Relaxed structures from a DFT study of gaseous CoH2; name: cobalt dihydride

They can include metastable forms and fragments. An ion may have rearranged or come apart. Learned potentials proposed many of the starting structures.

The neutral form of CoH2 (1 Co and 2 H atoms, quartet), relaxed in ωB97X-D3(BJ):
3
pbc="F F F"
Co 0 0.001 -0.001
H 1.5 -0.139 0.551
H -1.501 0.138 -0.551

The cation of CoH2 (1 Co and 2 H atoms, charge +1, triplet), relaxed in ωB97X-D3(BJ):
3
pbc="F F F"
Co 0.575 -0.531 -0.883
H 0.044 0.273 0.653
H -0.62 0.257 0.231

The anion of CoH2 (1 Co and 2 H atoms, charge -1, triplet), relaxed in ωB97X-D3(BJ):
3
pbc="F F F"
Co -0.001 -0.003 0.002
H 1.517 -0.134 0.606
H -1.516 0.137 -0.608
